Relaxed surfaces of FeAs3 (C2/c)

Miller indices refer to the conventional cell with roughly a = 31.0 Å, b = 6.0 Å, c = 6.0 Å, beta = 94.1°. A slab's termination, or an adsorbate's site, needn't be the most stable one. Unless it was free, the lattice is the bulk crystal's, which may come from another functional.

A (100) slab (24 As and 8 Fe atoms), relaxed in r2SCAN:
32
Lattice="5.9695 0 0 0 5.954 0 0 0 27.1049" pbc="T T F"
As 4.707 2.482 6.979
As 1.263 5.459 6.979
As 1.093 1.987 7.462
As 4.876 4.964 7.462
As 3.766 1.817 9.176
As 2.204 4.794 9.176
Fe 1.537 2.575 9.83
Fe 4.432 5.552 9.83
As 0.678 0.481 10.184
As 5.291 3.458 10.184
As 3.646 0.452 11.866
As 2.324 3.429 11.866
Fe 1.49 1.266 12.287
Fe 4.48 4.243 12.287
As 5.293 2.092 12.724
As 0.676 5.069 12.724
As 2.309 2.054 14.381
As 3.661 5.031 14.381
Fe 4.475 2.88 14.818
Fe 1.495 5.857 14.818
As 5.308 0.718 15.239
As 0.661 3.695 15.239
As 2.307 0.688 16.921
As 3.663 3.665 16.921
Fe 4.522 1.572 17.275
Fe 1.448 4.549 17.275
As 0.781 2.33 17.929
As 5.189 5.307 17.929
As 4.078 2.16 19.643
As 1.891 5.137 19.643
As 1.722 1.665 20.127
As 4.247 4.642 20.127

A (11-1) slab (72 As and 24 Fe atoms), relaxed in r2SCAN:
96
Lattice="8.4311 0 0 -2.9392 15.5512 0 0 0 28.0989" pbc="T T F"
As 6.503 3.614 7.232
As 1.122 5.768 7.691
As 5.463 5.793 8.019
Fe 4.431 3.552 8.236
Fe 0.095 3.671 8.192
As 3.927 1.29 8.303
As 0.06 1.299 8.546
As -0.049 8.402 8.894
As 2.284 3.746 8.998
Fe 3.29 6.008 9.134
Fe -0.827 6.108 9.185
As -1.376 13.769 9.238
As 6.301 10.796 9.331
As 0.141 11.834 9.426
As 4.33 8.102 9.468
As 3.358 13.914 9.813
As 2.113 0.685 9.868
As 6.778 0.757 10.28
As 5.361 2.891 10.284
As 7.654 3.915 10.301
As 1.272 6.411 10.349
Fe 2.172 8.593 10.323
Fe 6.454 8.571 10.345
As 3.281 10.634 10.767
As 5.436 13.368 11.059
As 4.269 5.461 11.329
As 2.195 2.899 11.372
As 6.573 6.384 11.36
As 0.086 9.07 11.461
Fe 5.394 11.014 11.531
Fe 1.191 11.131 11.49
As 1.717 13.463 11.607
Fe 4.29 3.348 12.317
As 8.1 0.965 12.361
Fe 0.129 3.342 12.383
As 3.198 7.978 12.485
As 5.503 8.884 12.514
As -0.924 11.454 12.505
As 1.2 5.381 12.623
As 4.273 1.014 12.741
As 6.434 3.682 13.285
Fe -0.916 5.84 13.48
Fe 3.301 5.82 13.484
As 2.094 10.564 13.647
As 0.132 7.933 13.69
As 4.432 11.402 13.654
As 3.083 13.601 13.685
As -0.783 13.644 14.021
As 6.319 0.523 14.078
As 2.454 0.565 14.418
As 1.106 2.763 14.446
As 5.405 6.233 14.41
As 3.444 3.603 14.454
Fe 2.236 8.346 14.616
Fe 6.453 8.326 14.621
As -0.897 10.484 14.816
As 1.262 13.152 15.36
As 4.337 8.785 15.478
As 6.46 2.711 15.595
As 0.034 5.282 15.587
As 2.339 6.188 15.616
Fe 5.408 10.824 15.717
As 5.869 13.201 15.74
Fe 1.247 10.818 15.784
As 3.82 0.704 16.495
Fe 4.346 3.036 16.611
Fe 0.143 3.151 16.57
As 5.451 5.096 16.64
As -1.036 7.782 16.74
As 3.342 11.267 16.729
As 1.268 8.705 16.772
As 0.101 0.797 17.042
As 2.256 3.531 17.334
Fe -0.917 5.595 17.755
Fe 3.365 5.572 17.778
As 4.265 7.755 17.752
As 6.314 10.251 17.8
As 0.176 11.275 17.817
As -1.241 13.409 17.821
As 3.424 13.481 18.231
As 2.178 0.252 18.289
As 1.208 6.064 18.631
As 5.395 2.332 18.675
As 7.668 3.37 18.77
As 6.912 0.397 18.862
Fe 6.364 8.058 18.916
Fe 2.247 8.158 18.967
As 3.253 10.421 19.103
As 5.587 5.764 19.206
As 5.477 12.868 19.554
As 1.612 12.875 19.798
Fe 5.442 10.495 19.909
Fe 1.106 10.613 19.865
As 0.073 8.372 20.082
As 4.415 8.398 20.411
As -0.966 10.552 20.869

A (110) slab (48 As and 16 Fe atoms, net moment 7.3 μB), relaxed in r2SCAN with the first 23 atoms held:
64
Lattice="5.954 0 0 -1.1696 15.7832 0 0 0 25.9962" pbc="T T F"
As 0.93 7.49 10.84
Fe 1.699 9.702 11.246
As 2.371 4.965 11.283
Fe 3.085 7.21 11.722
As 2.414 11.947 11.685
As 3.854 9.422 12.128
Fe 4.472 4.747 12.233
As 4.062 2.407 12.333
As 1.567 2.042 12.456
As 5.244 6.947 12.616
As -0.563 12.188 12.932
As 0.241 15.337 12.935
As 3.699 14.952 12.957
As 0.681 4.474 13.064
As 0.877 9.678 13.458
Fe 3.29 12.742 13.733
As 2.267 7.199 13.924
Fe 4.676 10.266 14.173
As 3.658 4.736 14.426
As 1.126 13.305 14.403
Fe 0.108 7.775 14.657
As 2.517 10.842 14.905
Fe 1.495 5.299 15.096
As -0.414 10.894 6.966
As 0.825 8.521 7.355
As 2.312 5.972 7.888
Fe 3.439 11.541 7.9
Fe 4.677 9.148 8.397
As 3.575 3.562 8.461
As 1.159 12.045 8.503
Fe 0.137 6.652 8.744
As 2.402 9.661 8.966
Fe 1.498 4.264 9.311
As 3.867 7.177 9.437
As 4.136 12.619 9.932
As 4.523 1.632 10.03
As 1.045 2.034 9.982
As 5.259 4.682 9.967
As -0.473 10.001 10.371
As 0.743 14.497 10.629
As 3.222 14.916 10.552
Fe 0.332 12.156 10.728
As 3.923 8.361 15.316
As 4.475 2.624 15.593
As 1.028 3.001 15.606
As 5.36 5.846 15.88
As 3.964 13.466 15.993
As -0.587 11.029 16.383
As 4.16 0.155 16.5
Fe 0.333 13.207 16.721
As 0.512 15.613 16.694
As 0.86 8.525 16.814
Fe 1.719 10.76 17.144
As 2.334 5.996 17.237
Fe 3.145 8.268 17.59
As 3.994 3.4 17.914
As 2.424 12.956 17.903
As 1.498 3.048 18.043
Fe 4.552 5.748 18.022
As 3.834 10.483 18.329
As 5.288 7.87 18.678
As 4.606 0.997 18.782
As 1.136 0.801 18.947
As 0.736 5.233 19.021

A (110) slab (48 As and 16 Fe atoms, net moment 4.5 μB), relaxed in r2SCAN with the first 23 atoms held:
64
Lattice="5.954 0 0 -1.1696 15.7832 0 0 0 25.9962" pbc="T T F"
As 0.93 7.49 10.84
Fe 1.699 9.702 11.246
As 2.371 4.965 11.283
Fe 3.085 7.21 11.722
As 2.414 11.947 11.685
As 3.854 9.422 12.128
Fe 4.472 4.747 12.233
As 4.062 2.407 12.333
As 1.567 2.042 12.456
As 5.244 6.947 12.616
As -0.563 12.188 12.932
As 0.241 15.337 12.935
As 3.699 14.952 12.957
As 0.681 4.474 13.064
As 0.877 9.678 13.458
Fe 3.29 12.742 13.733
As 2.267 7.199 13.924
Fe 4.676 10.266 14.173
As 3.658 4.736 14.426
As 1.126 13.305 14.403
Fe 0.108 7.775 14.657
As 2.517 10.842 14.905
Fe 1.495 5.299 15.096
As -0.463 10.932 6.888
As 0.839 8.49 7.275
As 2.314 5.993 7.876
Fe 3.383 11.55 7.909
Fe 4.675 9.141 8.314
As 3.601 3.542 8.465
As 1.108 12.065 8.46
Fe 0.138 6.662 8.74
As 2.362 9.663 8.924
Fe 1.512 4.259 9.298
As 3.857 7.158 9.451
As 4.125 12.609 9.943
As 4.518 1.642 10.024
As 1.041 2.037 9.979
As 5.271 4.657 9.969
As -0.476 10.014 10.404
As 3.22 14.908 10.546
As 0.742 14.5 10.625
Fe 0.329 12.152 10.733
As 3.925 8.357 15.316
As 4.476 2.634 15.612
As 1.031 3.017 15.615
As 5.374 5.834 15.878
As 3.954 13.487 16.003
As -0.582 11.039 16.376
As 4.145 0.173 16.508
Fe 0.335 13.216 16.716
As 0.5 15.616 16.701
As 0.855 8.535 16.813
As 2.333 6.003 17.231
Fe 1.723 10.763 17.158
Fe 3.145 8.268 17.592
As 3.988 3.406 17.933
As 2.418 12.961 17.91
Fe 4.553 5.756 18.03
As 1.494 3.051 18.051
As 3.849 10.481 18.321
As 5.289 7.895 18.69
As 4.601 0.997 18.79
As 1.128 0.803 18.953
As 0.741 5.234 19.023

A (31-1) slab (72 As and 24 Fe atoms), relaxed in r2SCAN with the first 58 atoms held:
96
Lattice="8.4311 0 0 1.2654 16.4438 0 0 0 29.4994" pbc="T T F"
As 3.717 0.828 11.39
As 4.52 11.701 11.573
As 8.402 5.38 11.73
Fe 2.255 8.55 11.661
Fe 6.474 8.549 11.664
As 8.371 0.681 11.803
As 2.291 6.2 12.019
Fe 4.25 3.027 12.12
Fe 8.417 3.043 12.075
As 3.146 13.884 12.22
As 7.584 10.516 12.466
As 7.728 13.761 12.564
As 4.363 8.636 12.697
As 5.356 4.99 12.829
As 3.256 16.309 12.962
As 2.135 3.111 13.06
As 7.838 16.186 13.306
Fe 5.469 10.6 13.406
As 7.428 7.426 13.508
Fe 1.302 10.583 13.452
As 1.347 12.945 13.723
As 1.317 8.246 13.796
Fe 3.245 5.078 13.862
Fe 7.463 5.076 13.865
As 5.199 1.925 13.953
As 6.002 12.798 14.136
As 7.564 2.706 14.202
As 3.399 10.669 14.483
As 4.367 7.041 14.593
As 1.147 5.176 14.906
As 2.114 1.548 15.016
As 6.381 9.512 15.298
As 9.209 15.863 15.364
As 8.746 10.292 15.546
Fe 2.269 7.14 15.638
Fe 6.481 7.141 15.635
As 4.197 3.971 15.703
As 5.432 15.716 15.776
Fe 4.212 1.634 16.048
As 6.517 4.791 15.992
Fe 8.476 1.618 16.094
As 7.372 12.475 16.193
As 3.379 9.107 16.439
As 3.523 12.353 16.537
As 8.589 7.227 16.67
As 1.151 3.581 16.802
As 7.483 14.9 16.935
As 6.361 1.702 17.034
As 3.634 14.778 17.28
Fe 1.264 9.191 17.379
Fe 5.528 9.175 17.425
As 3.223 6.017 17.481
As 5.574 11.536 17.696
Fe 3.259 3.668 17.838
Fe 7.471 3.669 17.835
As 5.543 6.838 17.769
As 0.994 0.517 17.926
As 1.797 11.39 18.109
As 2.206 4.748 7.261
As 8.029 2.247 7.804
As 4.204 2.158 8.01
Fe 4.223 4.551 8.2
Fe 8.569 4.462 8.252
As 5.256 6.67 8.26
As 1.214 6.526 8.835
As 6.413 4.41 9.031
As 6.219 1.161 9.138
As 2.387 0.998 9.31
Fe 7.452 6.545 9.817
Fe 3.326 6.592 9.858
As 1.111 3.05 9.978
As 3.996 8.871 10.054
As 3.368 4.153 10.263
As 8.563 8.449 10.696
As 6.327 2.825 10.991
As 5.42 6.571 10.967
As 2.17 10.98 11.266
As 3.344 1.238 18.233
As 8.524 5.647 18.533
As 7.618 9.392 18.508
As 5.382 3.769 18.803
As 2.146 8.065 19.237
As 1.518 3.347 19.445
As 4.402 9.168 19.521
Fe 2.188 5.625 19.641
Fe 6.493 5.673 19.683
As 3.127 11.22 20.189
As 7.726 11.056 20.362
As 7.532 7.808 20.469
As 4.3 5.691 20.665
As 8.689 5.547 21.24
Fe 5.376 7.755 21.246
Fe 1.291 7.667 21.299
As 1.311 10.06 21.49
As 5.917 9.969 21.696
As 3.308 7.47 22.238

A (40-1) slab (72 As and 24 Fe atoms), relaxed in r2SCAN:
96
Lattice="5.9695 0 0 -2.9847 18.8551 0 0 0 29.9549" pbc="T T F"
As 4.364 6.169 7.804
As 1.963 6.883 7.845
As 3.581 9.963 8.049
As 2.265 13.064 8.249
As -2.34 16.097 8.526
Fe 1.512 9.061 8.679
As 5.21 0.321 8.783
Fe -1.588 12.094 8.79
As -0.801 8.242 8.917
As 0.701 11.257 8.975
Fe 1.5 15.147 8.996
As -0.751 14.279 9.163
Fe -1.552 18.26 9.223
As 0.67 17.346 9.345
As 1.45 5.149 9.56
As 1.933 1.558 9.791
As 3.81 5.542 10.155
As 2.345 8.349 10.736
As 4.133 1.301 10.782
As 3.61 11.289 10.838
As 2.269 14.232 10.989
As -2.421 17.081 10.983
Fe 4.473 7.544 11.158
Fe 1.452 10.496 11.213
As 0.68 6.629 11.421
Fe -1.519 13.479 11.356
Fe 1.417 16.447 11.516
As -0.679 9.627 11.631
As 4.343 3.592 11.837
As 0.608 12.591 11.758
As -0.689 15.59 11.987
As 1.914 3.61 12.548
As 1.102 18.474 12.676
As 3.646 6.631 13.102
As -1.332 18.626 13.132
As 2.294 9.619 13.274
As 3.623 12.586 13.4
Fe 1.491 5.78 13.528
As 2.223 15.533 13.545
Fe 4.48 8.779 13.687
Fe 1.453 11.771 13.816
As -0.644 4.985 13.962
Fe -1.581 14.75 13.962
As 0.68 7.928 14.095
As -0.696 10.927 14.23
As 1.829 1.91 14.423
As 0.584 13.909 14.444
As -1.256 16.895 14.942
As 4.239 1.957 15.01
As 2.399 4.943 15.509
As 1.154 16.942 15.529
As 3.679 7.925 15.722
As 2.302 10.924 15.857
Fe 4.564 4.102 15.99
As 3.627 13.867 15.99
Fe 1.53 7.081 16.136
Fe -1.497 10.073 16.264
As 0.76 3.319 16.407
Fe 1.492 13.072 16.424
As -0.64 6.266 16.552
As 0.689 9.233 16.678
As 4.314 0.226 16.82
As -0.663 12.221 16.85
As 1.881 0.378 17.276
As 1.07 15.242 17.404
As 3.672 3.262 17.965
As -1.36 15.26 18.115
As 2.375 6.261 18.194
As 3.662 9.225 18.321
Fe 1.566 2.405 18.436
As 2.303 12.223 18.531
Fe 4.502 5.373 18.596
Fe 1.53 8.356 18.739
Fe -1.49 11.308 18.794
As 5.403 1.771 18.969
As 0.714 4.62 18.963
As -0.627 7.563 19.114
As 0.638 10.503 19.216
As -1.149 17.551 19.171
As -0.827 13.31 19.797
As 1.051 17.294 20.161
As 1.532 13.704 20.392
As 2.313 1.506 20.608
Fe 4.535 0.592 20.729
As 3.734 4.573 20.789
Fe 1.483 3.706 20.955
As 2.282 7.596 20.977
As 3.784 10.61 21.036
Fe 4.571 6.759 21.162
As -2.227 18.532 21.17
Fe 1.471 9.792 21.274
As 5.323 2.756 21.426
As 0.717 5.789 21.703
As -0.599 8.889 21.903
As 1.02 11.97 22.107
As -1.381 12.683 22.148

A (40-1) slab (72 As and 24 Fe atoms), relaxed in r2SCAN:
96
Lattice="5.9695 0 0 -2.9847 18.8551 0 0 0 29.9549" pbc="T T F"
As 4.363 6.167 7.796
As 1.963 6.862 7.809
As 3.61 9.975 7.968
As 2.264 13.045 8.245
As -2.336 16.087 8.514
Fe 1.517 9.05 8.653
As 5.21 0.309 8.773
Fe -1.596 12.069 8.783
As -0.818 8.254 8.906
As 0.714 11.245 8.972
Fe 1.5 15.137 8.987
As -0.75 14.264 9.147
Fe -1.553 18.257 9.208
As 0.672 17.336 9.34
As 1.454 5.154 9.555
As 1.928 1.552 9.789
As 3.812 5.546 10.152
As 2.339 8.362 10.741
As 4.134 1.304 10.768
As 3.61 11.28 10.834
As 2.266 14.228 10.986
As -2.419 17.072 10.969
Fe 4.467 7.547 11.154
Fe 1.453 10.496 11.232
Fe -1.521 13.476 11.347
As 0.679 6.636 11.413
Fe 1.418 16.443 11.51
As -0.678 9.627 11.633
As 4.347 3.596 11.831
As 0.606 12.584 11.752
As -0.687 15.584 11.982
As 1.916 3.615 12.543
As 1.107 18.477 12.662
As 3.645 6.633 13.097
As -1.324 18.625 13.128
As 2.293 9.617 13.277
As 3.622 12.59 13.398
Fe 1.491 5.78 13.525
As 2.223 15.537 13.545
Fe 4.48 8.779 13.69
Fe 1.453 11.775 13.815
As -0.644 4.987 13.959
Fe -1.581 14.755 13.964
As 0.681 7.927 14.097
As -0.697 10.928 14.231
As 1.829 1.912 14.415
As 0.584 13.909 14.444
As -1.252 16.901 14.942
As 4.235 1.951 15.011
As 2.399 4.943 15.508
As 1.155 16.94 15.537
As 3.68 7.925 15.721
As 2.302 10.925 15.855
Fe 4.564 4.097 15.988
As 3.626 13.865 15.993
Fe 1.53 7.077 16.137
Fe -1.497 10.073 16.262
As 0.76 3.315 16.407
Fe 1.492 13.072 16.427
As -0.639 6.263 16.554
As 0.69 9.235 16.675
As 4.307 0.227 16.824
As -0.662 12.219 16.855
As 1.876 0.375 17.29
As 1.067 15.237 17.409
As 3.67 3.268 17.971
As -1.363 15.257 18.121
As 2.377 6.268 18.2
As 3.661 9.225 18.319
Fe 1.565 2.409 18.442
As 2.304 12.216 18.54
Fe 4.503 5.376 18.605
Fe 1.53 8.356 18.72
Fe -1.484 11.305 18.798
As 5.402 1.78 18.983
As 0.717 4.624 18.966
As -0.627 7.573 19.118
As 0.644 10.49 19.211
As -1.151 17.548 19.184
As -0.829 13.306 19.801
As 1.055 17.301 20.164
As 1.529 13.699 20.397
As 2.311 1.516 20.612
Fe 4.536 0.596 20.744
As 3.733 4.588 20.805
Fe 1.482 3.716 20.965
As 2.268 7.607 20.98
As 3.801 10.598 21.046
Fe 4.578 6.784 21.169
As -2.227 18.543 21.179
Fe 1.466 9.803 21.3
As 5.319 2.766 21.438
As 0.719 5.807 21.706
As -0.628 8.877 21.985
As 1.02 11.99 22.143
As -1.38 12.685 22.156

A (31-2) slab (96 As and 32 Fe atoms), relaxed in r2SCAN:
128
Lattice="13.3412 0 0 4.8062 15.7766 0 0 0 25.7473" pbc="T T F"
As 14.258 3.042 7.298
As 8.682 9.591 7.363
As 11.867 11.644 7.381
As 7.045 11.585 7.578
As 9.367 14.215 7.729
Fe 9.52 11.793 7.785
As 2.688 1.38 7.981
As 2.631 4.642 8.015
As 5.042 7.367 8.017
As 6.98 14.711 8.024
Fe 6.282 9.294 8.143
Fe 2.715 6.889 8.49
As 13.564 6.472 8.622
As 10.727 7.306 8.708
Fe 12.947 4.156 9.002
As 15.62 9.141 8.963
As 12.338 9.985 9.106
Fe 13.383 12.193 9.109
As 13.626 14.469 9.127
As 12.37 1.995 9.322
Fe 10.101 9.468 9.382
As 5.894 1.669 9.535
As 4.425 10.189 9.558
Fe 6.638 6.929 9.741
As 8.951 3.872 9.826
As 6.548 12.796 9.755
As 7.831 8.992 9.875
As 10.334 15.004 9.904
As 5.54 4.931 10.019
As 9.635 11.776 10.056
As 3.534 2.109 10.175
Fe 3.345 4.487 10.235
As 11.127 4.93 10.427
Fe 4.21 12.369 10.395
As 17.347 14.719 10.426
As 15.173 11.94 10.563
As 11.776 12.986 10.634
As 10.333 1.924 10.708
As 14.472 4.063 10.679
Fe 14.068 9.795 10.653
As 2.891 6.791 10.84
As 13.078 7.615 10.752
Fe 10.758 7.232 11.028
As 14.951 15.184 11.053
Fe 7.386 4.744 11.359
As 8.473 6.804 11.377
As 5.051 7.808 11.388
As 8.389 14.882 11.383
Fe 8.071 12.487 11.606
As 6.893 2.412 11.676
As 7.014 10.45 11.723
As 10.352 9.461 11.767
Fe 4.738 10.009 12.014
As 13.871 2.155 12.281
As 15.758 9.637 12.323
As 12.513 10.543 12.296
Fe 14.703 7.525 12.424
As 5.193 15.405 12.508
As 3.629 4.524 12.553
As 13.64 5.381 12.609
As 4.285 12.24 12.737
As 14.452 13.163 12.664
As 11.472 2.656 12.821
Fe 11.309 5.006 12.809
Fe 12.152 12.758 12.934
As 11.987 15.107 12.921
As 5.835 5.524 13.005
As 9.009 4.602 13.079
As 9.821 12.382 13.133
As 4.929 2.36 13.237
As 6.492 13.239 13.191
Fe 8.758 10.239 13.318
As 10.948 7.221 13.446
As 7.703 8.127 13.419
As 9.589 15.609 13.464
Fe 5.381 7.755 13.727
As 3.106 7.314 14.019
As 13.109 8.303 13.975
Fe 2.049 5.276 14.137
As 16.569 15.351 14.067
As 1.73 2.883 14.36
As 5.067 9.955 14.354
As 14.988 10.959 14.365
Fe 16.075 13.02 14.383
As 8.511 2.58 14.69
Fe 12.703 10.532 14.713
As 7.228 10.972 14.902
As 8.324 0.063 15.033
As 10.384 10.149 14.989
As 11.685 4.779 15.109
Fe 9.393 7.969 15.089
As 8.988 13.699 15.066
As 8.288 5.825 15.18
As 6.115 3.046 15.318
Fe 5.91 5.395 15.348
As 12.335 12.833 15.316
Fe 6.775 13.275 15.51
As 6.586 15.653 15.566
As 13.826 5.988 15.686
As 4.58 12.832 15.723
As 13.126 2.76 15.84
As 15.629 8.772 15.866
As 14.51 13.892 15.917
As 3.572 4.968 15.988
Fe 3.481 10.835 16.001
As 12.762 0.317 16.208
As 5.694 7.576 16.184
Fe 13.36 8.296 16.36
As 11.089 15.768 16.413
As 9.838 3.297 16.615
Fe 10.078 5.573 16.634
As 11.123 7.779 16.635
Fe 10.515 13.606 16.74
As 7.841 8.624 16.779
As 12.734 10.458 17.034
As 9.898 11.291 17.119
Fe 7.404 10.878 17.251
Fe 3.837 8.472 17.599
As 3.138 3.051 17.715
As 5.077 10.398 17.726
As 7.484 13.124 17.731
As 2.626 0.605 17.759
As 14.093 3.549 18.014
Fe 13.941 5.972 17.958
As 3.075 6.18 18.165
As 11.595 6.122 18.362
As 14.779 8.174 18.379
As 9.205 14.723 18.442

A (31-2) slab (96 As and 32 Fe atoms, net moment 0.2 μB), relaxed in r2SCAN:
128
Lattice="13.3412 0 0 4.8062 15.7766 0 0 0 24.9678" pbc="T T F"
As 9.713 8.904 7.279
As 6.655 6.209 7.43
As 10.964 13.325 7.403
Fe 10.697 11.019 7.625
As 4.858 8.246 7.734
Fe 7.396 8.476 7.724
As 3.498 0.528 7.906
As 15.519 9.331 7.893
As 7.548 13.958 8.021
Fe 4.272 5.9 8.198
As 6.984 10.732 8.169
As 6.361 2.766 8.274
As 2.976 3.955 8.266
As 3.754 11.68 8.329
Fe 14.095 3.408 8.595
As 14.631 13.73 8.59
Fe 14.897 11.362 8.739
As 7.926 0.936 8.812
As 8.53 3.954 8.761
As 1.361 1.175 8.899
As 11.785 2.905 8.891
As 12.618 10.831 8.855
As 9.001 12.162 8.917
Fe 11.31 8.78 9.009
As 13.59 5.652 9.059
As 10.225 6.783 9.192
As 12.25 14.208 9.309
Fe 8.047 6.21 9.437
As 2.396 6.762 9.603
Fe 4.703 3.704 9.762
As 5.872 13.881 9.791
As 5.828 5.756 9.913
As 4.425 9.369 9.925
Fe 5.469 11.477 9.894
As 4.217 1.429 10.098
As 7.636 8.53 10.058
Fe 15.453 8.968 10.251
As 11.194 1.164 10.606
Fe 12.024 6.49 10.643
As 13.147 8.577 10.554
As 9.803 9.59 10.599
As 15.85 14.392 10.671
As 10.983 4.336 10.8
As 14.215 3.692 10.877
As 11.829 12.133 10.868
As 8.801 1.623 11.026
As 15.055 11.215 11.004
Fe 8.658 3.991 11.127
Fe 9.515 11.786 11.219
As 9.456 14.148 11.346
As 2.058 1.319 11.506
As 6.381 3.584 11.465
As 3.167 4.453 11.453
As 7.181 11.393 11.488
As 3.881 12.235 11.529
Fe 6.091 9.248 11.62
As 8.297 6.231 11.783
As 4.992 7.181 11.752
As 7.098 14.612 11.892
Fe 2.693 6.748 12.004
As 13.877 14.29 12.208
As 10.475 7.289 12.316
Fe 12.673 4.327 12.426
As 13.716 6.403 12.363
Fe 13.472 11.946 12.539
As 15.67 8.985 12.648
As 12.429 9.87 12.602
As 12.269 1.983 12.758
Fe 10.111 9.526 12.96
As 5.711 1.659 13.078
As 7.812 9.093 13.211
As 4.507 10.042 13.181
Fe 6.712 7.025 13.344
As 8.923 4.039 13.437
As 5.624 4.88 13.477
As 9.638 11.821 13.512
As 6.423 12.686 13.501
As 10.742 14.954 13.466
As 3.353 2.127 13.621
Fe 3.29 4.487 13.747
Fe 4.145 12.28 13.838
As 17.346 14.648 13.939
As 11.09 5.06 13.96
As 14.316 4.141 14.098
As 11.931 12.58 14.089
As 15.163 11.937 14.163
As 10.296 1.881 14.295
Fe 14.122 9.784 14.321
As 3.001 6.684 14.366
As 12.998 7.698 14.41
As 14.953 15.11 14.36
Fe 10.692 7.306 14.713
As 5.168 7.745 14.905
As 8.581 14.848 14.862
As 8.378 6.905 15.039
Fe 7.336 4.796 15.072
As 6.978 10.517 15.05
As 6.933 2.393 15.178
Fe 8.101 12.57 15.203
As 10.407 9.512 15.361
Fe 4.757 10.064 15.528
As 13.896 2.065 15.655
As 15.921 9.491 15.771
As 12.554 10.622 15.906
As 3.804 4.112 16.05
Fe 14.835 7.494 15.955
As 13.528 5.443 16.109
As 14.36 13.367 16.072
As 11.452 15.103 16.083
Fe 11.249 4.911 16.225
As 4.275 12.32 16.202
As 4.877 15.337 16.154
As 11.515 2.543 16.376
Fe 12.05 12.87 16.368
As 9.051 4.596 16.639
As 9.828 12.322 16.701
As 6.445 13.507 16.692
As 5.821 5.542 16.8
Fe 8.531 10.376 16.768
As 5.255 2.315 16.947
As 10.623 6.941 17.072
As 9.303 15.745 17.053
Fe 5.407 7.8 17.239
As 7.945 8.029 17.23
Fe 2.106 5.256 17.34
As 6.147 10.065 17.538
As 1.841 2.949 17.561
As 3.091 7.369 17.686

A (31-2) slab (96 As and 32 Fe atoms), relaxed in r2SCAN:
128
Lattice="13.3412 0 0 4.8062 15.7766 0 0 0 24.9678" pbc="T T F"
As 9.698 8.955 7.288
As 6.677 6.2 7.412
As 10.998 13.355 7.403
Fe 10.729 11.047 7.611
As 4.884 8.209 7.74
Fe 7.383 8.482 7.747
As 3.495 0.537 7.937
As 15.562 9.398 7.869
As 3.891 11.492 7.969
As 7.554 13.964 7.978
As 6.948 10.751 8.128
Fe 4.266 5.875 8.198
As 6.363 2.758 8.282
As 2.987 3.921 8.282
Fe 14.104 3.391 8.598
As 14.711 13.773 8.589
As 7.947 0.938 8.806
As 8.532 3.952 8.762
As 12.669 10.831 8.81
Fe 14.983 11.418 8.801
As 1.327 1.149 8.885
As 11.791 2.902 8.874
As 9 12.169 8.878
Fe 11.323 8.787 8.988
As 13.608 5.645 9.06
As 10.243 6.787 9.167
As 12.312 14.208 9.296
Fe 8.05 6.226 9.417
As 2.404 6.766 9.611
As 5.857 13.85 9.727
Fe 4.714 3.684 9.787
As 5.824 5.753 9.908
As 4.409 9.359 9.925
Fe 5.447 11.442 9.885
As 4.241 1.405 10.137
As 7.639 8.521 10.075
Fe 15.461 8.968 10.263
As 13.159 8.583 10.544
As 11.215 1.173 10.607
Fe 12.034 6.497 10.624
As 9.809 9.589 10.583
As 15.863 14.399 10.7
As 10.995 4.343 10.771
As 11.858 12.127 10.849
As 14.234 3.695 10.872
As 8.816 1.629 11.017
Fe 8.669 3.999 11.122
As 15.048 11.18 11.085
Fe 9.526 11.786 11.19
As 9.452 14.149 11.328
As 2.07 1.31 11.494
As 6.392 3.581 11.484
As 3.174 4.449 11.472
As 7.192 11.391 11.473
As 3.843 12.267 11.536
Fe 6.094 9.252 11.622
As 8.295 6.231 11.777
As 4.993 7.181 11.75
As 7.081 14.601 11.844
Fe 2.697 6.743 12.017
As 13.869 14.279 12.214
As 10.474 7.297 12.298
Fe 12.682 4.334 12.403
As 13.721 6.407 12.364
As 12.424 9.866 12.601
Fe 13.463 11.94 12.562
As 15.671 8.977 12.667
As 12.275 1.995 12.753
Fe 10.108 9.531 12.949
As 5.724 1.672 13.121
As 7.812 9.093 13.215
As 4.509 10.042 13.188
Fe 6.71 7.022 13.343
As 8.961 4.007 13.43
As 5.613 4.883 13.492
As 9.631 11.825 13.494
As 6.412 12.692 13.481
As 10.733 14.963 13.473
As 3.354 2.124 13.639
Fe 3.279 4.487 13.776
Fe 4.136 12.274 13.843
As 11.097 5.094 13.88
As 17.33 14.644 13.948
As 14.287 4.147 14.116
As 11.912 12.577 14.094
As 15.15 11.93 14.193
As 10.281 1.874 14.266
Fe 14.111 9.776 14.341
As 2.996 6.685 14.382
As 12.987 7.691 14.421
As 14.931 15.1 14.358
Fe 10.684 7.306 14.703
As 8.561 14.87 14.823
As 5.165 7.753 14.891
As 8.395 6.915 15.041
Fe 7.356 4.832 15.08
As 6.98 10.52 15.057
As 6.949 2.423 15.237
Fe 8.09 12.589 15.179
As 10.4 9.507 15.355
Fe 4.755 10.048 15.549
As 13.831 2.067 15.67
As 15.903 9.486 15.798
As 12.537 10.627 15.906
Fe 14.823 7.486 15.977
As 3.806 4.107 16.087
As 14.355 13.371 16.09
As 11.482 15.126 16.089
Fe 11.162 4.856 16.164
As 13.476 5.442 16.155
As 4.271 12.322 16.203
As 4.859 15.336 16.158
As 11.433 2.502 16.377
Fe 12.042 12.883 16.368
As 9.818 12.354 16.683
As 6.441 13.515 16.684
As 5.857 5.524 16.838
Fe 8.539 10.4 16.768
As 5.249 2.308 16.982
As 8.913 4.783 16.996
As 9.307 15.735 17.024
As 10.584 6.877 17.096
Fe 5.421 7.793 17.219
As 7.92 8.065 17.226
Fe 2.075 5.227 17.354
As 1.805 2.92 17.563
As 6.128 10.075 17.553
As 3.106 7.32 17.677
